Relaxed structures from a DFT study of these cases:
- the reaction Hf(PEt3)* + PEt3(g) → Hf(PEt3)2* at a top Hf atom (originally bonded to 4 O and 3 Cl) on chlorinated monoclinic HfO2(-111), with 9.2 Cl per nm²
- the reaction Hf(PEt3)2* + 4 Cl* → Hf vacancy + HfCl4(PEt3)2(g) at a top Hf atom (originally bonded to 4 O and 3 Cl) on chlorinated monoclinic HfO2(-111), with 9.2 Cl per nm²
- the reaction Hf* + 4 Cl* → Hf vacancy + HfCl4(g) at a top Hf atom (originally bonded to 4 O and 3 Cl) on chlorinated monoclinic HfO2(-111), with 9.2 Cl per nm²
- the reaction Hf* + 4 Cl* + 2 PEt3(g) → Hf vacancy + HfCl4(PEt3)2(g) at a top Hf atom (originally bonded to 4 O and 3 Cl) on chlorinated monoclinic HfO2(-111), with 9.2 Cl per nm²
- a top Hf atom (originally bonded to 4 O and 3 Cl) carrying 1 PEt3 on chlorinated monoclinic HfO2(-111), with 9.2 Cl per nm²
- a top Hf atom (originally bonded to 4 O and 3 Cl) carrying 2 PEt3 on chlorinated monoclinic HfO2(-111), with 9.2 Cl per nm²

They can include metastable forms and reference structures, such as a clean host or a free molecule. Learned potentials proposed many of the starting structures, and made any amorphous part.

A slab (C12Cl24H30Hf36O60P2), relaxed in r2SCAN+rVV10 with the first 42 atoms held:
164
Lattice="11.8704 0 0 -4.9449 11.0328 0 0 0 30" pbc="T T F"
Cl 4.511 2.11 6
Cl -1.092 5.788 6.001
Cl 5.171 9.465 6
Cl -0.351 2.509 6.469
Cl 5.913 6.187 6.468
Cl 0.31 9.863 6.469
Cl 7.944 3.608 6.684
Cl 2.34 7.286 6.684
Cl -3.265 10.963 6.684
Cl 7.888 0.628 6.99
Cl 2.283 4.305 6.99
Cl -3.322 7.982 6.99
O 10.39 0.469 8.192
Hf 9.594 2.335 8.177
O 4.785 4.146 8.191
Hf 3.989 6.012 8.177
O -0.821 7.824 8.192
Hf -1.616 9.69 8.177
Hf 3.752 2.41 8.281
Hf -1.853 6.087 8.281
Hf 4.413 9.765 8.281
O 4.139 0.48 8.472
O -1.466 4.158 8.473
O 4.799 7.835 8.473
Hf 6.124 0.074 8.667
Hf 0.519 3.752 8.666
Hf 6.784 7.429 8.666
O 1.78 2.051 8.759
O 8.045 5.729 8.76
O 2.44 9.406 8.759
Hf 0.452 0.42 8.874
Hf 6.717 4.098 8.874
Hf 1.112 7.775 8.874
O 5.896 2.092 9.122
O 0.29 5.77 9.121
O 6.556 9.447 9.121
O -0.585 2.196 9.509
O 5.681 5.873 9.509
O 0.076 9.551 9.509
O 8.383 2.891 9.671
O 2.777 6.569 9.671
O -2.828 10.246 9.671
O 3.764 2.923 10.35
O -1.873 6.584 10.422
O 4.449 10.295 10.387
O 6.618 0.187 10.729
O 0.991 3.86 10.725
O 7.291 7.547 10.761
O 0.233 0.275 10.995
O 6.492 3.984 10.965
O 0.885 7.648 10.996
Hf 5.472 2.002 11.225
Hf -0.186 5.702 11.257
Hf 6.105 9.38 11.284
O 4.845 7.766 11.383
O 4.209 0.402 11.495
O -1.414 4.09 11.532
Hf -0.279 2.295 11.629
Hf 5.977 5.973 11.567
Hf 8.504 3.487 11.741
Hf 2.919 7.203 11.709
Hf 0.395 9.649 11.654
Hf -2.676 10.809 11.689
O -1.554 9.029 11.822
Hf 8.388 0.105 11.943
O 9.676 1.699 11.87
Hf 2.788 3.768 11.9
O 4.059 5.375 11.858
Hf -2.812 7.426 12.032
O 1.776 1.82 12.28
O 2.466 9.218 12.265
O 7.223 1.968 12.442
O 7.947 5.506 12.389
O 1.576 5.57 12.46
O -3.957 9.267 12.57
O 4.497 2.866 12.774
O -1.069 6.56 12.922
O 5.162 10.184 12.897
O -0.172 2.743 13.66
O 0.489 10.004 13.657
O 3.035 7.252 13.753
O -2.3 10.954 13.809
O 8.859 3.534 13.898
Cl 5.812 6.811 13.95
O 8.036 0.097 14.023
O 2.531 3.723 14.026
O -3.198 7.338 14.19
Hf 1.541 1.67 14.401
Hf 1.934 5.695 14.511
Hf 2.255 9.033 14.47
O 0.251 0.098 14.55
O 6.449 3.85 14.583
Hf 7.815 5.376 14.601
Hf 7.607 1.996 14.716
Hf 4.546 3.136 14.718
Hf -3.436 9.372 14.695
O 5.648 1.395 14.787
Hf -1.056 6.898 14.946
Hf 5.1 10.687 14.856
O 0.938 7.462 15.043
O -1.468 8.899 15.03
O 0.143 5.063 15.078
Hf -1.268 3.491 15.179
Hf -0.639 10.88 15.15
O 9.666 1.593 15.373
O 3.314 1.713 15.442
O -2.246 5.275 15.454
O 3.86 9.3 15.54
Cl 3.775 5.173 16.192
Cl 6.553 9.005 16.288
Cl 0.579 2.45 16.609
Cl 1.098 10.018 16.701
Cl 7.112 5.886 16.857
Cl -2.55 10.541 16.933
Cl 7.332 2.32 17.11
Cl -1.198 7.232 17.625
H 1.763 6.889 17.653
H 3.782 8.214 17.967
H 2.009 4.188 18.107
Cl -1.723 3.961 18.18
H 4.162 6.637 18.643
C 2.041 7.162 18.676
C 3.523 7.512 18.765
H 6.876 4.456 18.948
H 1.425 8.034 18.91
H 6.397 7.085 19.02
H -3.512 8.607 18.953
C 2.239 4.283 19.17
H 3.32 4.437 19.241
H 6.913 9.483 19.432
H 2.371 2.162 19.53
H 0.747 2.815 19.744
Hf -1.34 5.823 19.68
P 1.398 5.806 19.727
H 3.758 7.985 19.72
C 7.613 8.706 19.743
C 1.806 3.017 19.905
C 6.875 4.508 20.039
C 6.866 7.394 19.956
H 6.669 2.385 20.305
H 8.341 2.925 20.283
H 5.851 4.738 20.357
P 7.886 5.967 20.505
C 7.34 3.182 20.63
H -3.743 9.044 20.642
H 6.069 7.507 20.699
Cl -0.994 7.864 20.878
H 1.969 3.089 20.982
H 4.153 6.216 21.072
C 2.003 6.131 21.432
Cl -1.125 4.358 21.547
H 3.587 4.649 21.647
H 1.848 7.2 21.596
H 7.349 3.194 21.721
C 3.444 5.727 21.737
H 1.314 5.62 22.108
C 7.692 5.971 22.336
H 6.642 5.707 22.51
H 8.302 5.152 22.722
H 7.42 8.101 22.693
H 3.696 6.007 22.762
H -2.789 7.544 22.902
C 8.037 7.274 23.047
H 7.86 7.166 24.118

A molecule (C12Cl4H30HfP2), relaxed in r2SCAN+rVV10:
49
C12Cl4H30HfP2
Hf 0.812 -0.606 2.022
Cl -0.29 -2.642 1.345
Cl 1.59 1.673 1.889
Cl -0.251 -0.459 4.129
Cl 2.924 -1.54 2.531
P 1.645 -0.767 -0.673
C 0.354 -1.289 -1.878
C 0.825 -1.626 -3.289
C 2.355 0.764 -1.403
C 3.754 1.089 -0.883
C 2.985 -1.997 -0.933
C 2.585 -3.44 -0.65
H -0.146 -2.145 -1.419
H -0.39 -0.488 -1.907
H 1.505 -2.478 -3.291
H -0.029 -1.888 -3.916
H 1.335 -0.789 -3.766
H 2.367 0.666 -2.493
H 1.667 1.574 -1.152
H 4.06 2.079 -1.226
H 4.49 0.371 -1.246
H 3.783 1.09 0.206
H 3.345 -1.879 -1.96
H 3.799 -1.701 -0.268
H 1.741 -3.76 -1.263
H 3.424 -4.105 -0.863
H 2.305 -3.571 0.394
P -1.505 0.664 1.019
C -1.216 1.945 -0.272
C -2.409 2.813 -0.659
C -2.792 -0.431 0.295
C -3.562 -1.233 1.343
C -2.435 1.576 2.316
C -1.684 2.756 2.923
H -0.394 2.559 0.103
H -0.825 1.424 -1.15
H -2.768 3.4 0.185
H -2.122 3.513 -1.446
H -3.244 2.222 -1.037
H -3.48 0.174 -0.302
H -2.273 -1.11 -0.385
H -4.19 -1.98 0.855
H -4.213 -0.59 1.937
H -2.887 -1.757 2.019
H -3.386 1.896 1.876
H -2.666 0.845 3.092
H -1.403 3.495 2.17
H -2.313 3.255 3.661
H -0.773 2.426 3.42

A molecule (C12Cl4H30HfP2), relaxed in r2SCAN+rVV10:
49
C12Cl4H30HfP2
Hf -0.168 0.246 -0.077
Cl -0.287 2.641 0.133
Cl -2.152 0.332 -1.446
Cl 2.064 0.256 0.813
Cl -0.351 -2.145 0.148
P -1.464 0.244 2.358
C -1.093 -1.138 3.506
C 0.388 -1.437 3.723
C -3.287 0.147 2.139
C -3.8 -1.149 1.52
C -1.318 1.786 3.339
C 0.096 2.171 3.764
H -1.604 -0.923 4.451
H -1.576 -2.015 3.069
H 0.927 -0.587 4.14
H 0.869 -1.706 2.784
H 0.497 -2.275 4.414
H -3.743 0.318 3.12
H -3.551 0.999 1.507
H -4.877 -1.081 1.362
H -3.615 -2.007 2.166
H -3.331 -1.342 0.556
H -1.978 1.689 4.208
H -1.738 2.565 2.696
H 0.095 3.175 4.19
H 0.78 2.166 2.915
H 0.485 1.492 4.522
P 1.084 0.171 -2.528
C 2.807 -0.45 -2.557
C 2.953 -1.93 -2.216
C 0.203 -0.702 -3.883
C -0.379 -2.071 -3.545
C 1.232 1.866 -3.223
C 2.272 2.74 -2.528
H 3.231 -0.226 -3.542
H 3.345 0.153 -1.822
H 2.55 -2.565 -3.005
H 4.007 -2.183 -2.095
H 2.44 -2.174 -1.286
H -0.603 -0.023 -4.177
H 0.898 -0.76 -4.728
H 0.381 -2.772 -3.206
H -1.127 -1.989 -2.758
H -0.859 -2.496 -4.428
H 1.457 1.766 -4.291
H 0.237 2.311 -3.139
H 3.283 2.369 -2.697
H 2.098 2.786 -1.453
H 2.222 3.758 -2.916
